Relaxed point defects in KNaLa2V2O8 (P21/m)

Each is one defect in a periodic cell, named by the atoms that it adds and removes. Nearby atoms may have rearranged, and its site needn't be the most stable one. Unless it was free, the lattice is the bulk crystal's, which may come from another functional.

One interstitial He atom (HeK4La8Na4O32V8, net moment 8 μB), relaxed in r2SCAN with the lattice free:
57
Lattice="-0.0684 -5.792 9.9177 -7.279 -11.66 9.8599 -0.1137 -17.4722 9.8599" pbc="T T T"
K -2.42 -4.387 4.134
O -0.102 -8.115 5.268
V -1.656 -7.375 5.754
O -1.921 -5.87 6.686
O -2.15 -8.675 6.883
He -0.528 -13.406 7.886
La -3.632 -10.356 7.876
Na -1.393 -6.885 8.961
O -1.267 -10.366 9.101
O -3.685 -12.433 9.386
Na -1.26 -12.724 9.612
O -3.612 -9.442 10.262
O -6.039 -13.268 10.544
V -2.013 -15.88 10.611
V -1.986 -10.045 10.69
O -1.714 -17.392 11.511
O -1.732 -11.568 11.613
O -1.524 -14.5 11.657
La -3.697 -13.167 11.772
O -1.512 -8.712 11.772
O -5.217 -17.35 12.683
O -5.342 -14.554 12.998
O -2.502 -18.799 13.937
V -5.669 -16.085 13.882
K -2.501 -16 13.994
O -2.482 -13.01 14.064
O -7.224 -16.827 14.36
O -0.205 -19.697 15.152
O -4.96 -21.796 15.437
K -4.918 -18.985 15.509
O -4.911 -15.956 15.475
K -4.892 -13.139 15.518
V -1.79 -18.982 15.562
O -2.399 -20.372 16.51
O -2.095 -17.465 16.46
La -7.332 -21.772 16.705
La -7.301 -15.882 16.718
O -5.813 -23.377 17.686
La -3.751 -21.919 17.73
O -5.86 -17.533 17.768
O -5.609 -26.229 17.895
O -5.693 -20.377 17.948
V -5.357 -24.699 18.8
O -1.394 -21.877 18.906
V -5.382 -18.865 18.862
O -3.758 -24.027 19.268
O -3.729 -21.098 20.16
O -6.181 -24.846 20.369
Na -5.941 -27.301 20.597
Na -5.937 -21.51 20.616
La -3.75 -24.775 21.634
La -7.391 -30.425 22.624
O -5.291 -28.971 22.577
La -7.364 -24.6 22.707
O -5.439 -26.176 22.855
V -5.778 -27.703 23.758
O -7.333 -28.447 24.206
